Relaxed crystal structures

Li2PdAl (F-43m), relaxed in r2SCAN:
{"group": "F-43m", "cell": {"a": 6.066}, "sites": [["Pd", "4a", 0, 0, 0], ["Al", "4c", 0.25, 0.25, 0.25], ["Li", "4b", 0.5, 0.5, 0.5], ["Li", "4d", 0.75, 0.75, 0.75]]}

Li2PtAl (F-43m), relaxed in r2SCAN:
{"group": "F-43m", "cell": {"a": 6.012}, "sites": [["Pt", "4a", 0, 0, 0], ["Al", "4c", 0.25, 0.25, 0.25], ["Li", "4b", 0.5, 0.5, 0.5], ["Li", "4d", 0.75, 0.75, 0.75]]}

LiRuAl2 (Fm-3m), relaxed in r2SCAN:
{"group": "Fm-3m", "cell": {"a": 5.99}, "sites": [["Ru", "4a", 0, 0, 0], ["Li", "4b", 0.5, 0.5, 0.5], ["Al", "8c", 0.25, 0.25, 0.25]]}

LiMgIrAl (F-43m), relaxed in r2SCAN:
{"group": "F-43m", "cell": {"a": 6.135}, "sites": [["Ir", "4a", 0, 0, 0], ["Al", "4c", 0.25, 0.25, 0.25], ["Li", "4b", 0.5, 0.5, 0.5], ["Mg", "4d", 0.75, 0.75, 0.75]]}

LiMgRhAl (F-43m), relaxed in r2SCAN:
{"group": "F-43m", "cell": {"a": 6.144}, "sites": [["Rh", "4a", 0, 0, 0], ["Al", "4c", 0.25, 0.25, 0.25], ["Li", "4b", 0.5, 0.5, 0.5], ["Mg", "4d", 0.75, 0.75, 0.75]]}

LiIrBeAl (F-43m), relaxed in r2SCAN:
{"group": "F-43m", "cell": {"a": 5.783}, "sites": [["Ir", "4a", 0, 0, 0], ["Al", "4c", 0.25, 0.25, 0.25], ["Li", "4b", 0.5, 0.5, 0.5], ["Be", "4d", 0.75, 0.75, 0.75]]}

MoAl3 (Immm), relaxed in r2SCAN:
{"group": "Immm", "cell": {"a": 3.645, "b": 3.958, "c": 8.3}, "sites": [["Mo", "2a", 0, 0, 0], ["Al", "2c", 0.5, 0.5, 0], ["Al", "4j", 0.5, 0, 0.2491]]}

MoAl3 (Immm), no spin, relaxed in r2SCAN:
{"group": "Immm", "cell": {"a": 3.617, "b": 3.965, "c": 8.316}, "sites": [["Mo", "2a", 0, 0, 0], ["Al", "2c", 0.5, 0.5, 0], ["Al", "4j", 0.5, 0, 0.2484]]}

LiMgIrAl (P4/nmm), relaxed in r2SCAN:
{"group": "P4/nmm", "origin": 1, "cell": {"a": 4.326, "c": 6.254}, "sites": [["Al", "2a", 0, 0, 0], ["Mg", "2b", 0, 0, 0.5], ["Ir", "2c", 0, 0.5, 0.2191], ["Li", "2c", 0, 0.5, 0.7627]]}

LiMgIrAl (R-3m), relaxed in r2SCAN:
{"group": "R-3m", "cell": {"a": 4.331, "c": 21.486}, "sites": [["Li", "3a", 0, 0, 0], ["Li", "3b", 0, 0, 0.5], ["Mg", "6c", 0, 0, 0.1252], ["Ir", "6c", 0, 0, 0.258], ["Al", "6c", 0, 0, 0.3766]]}
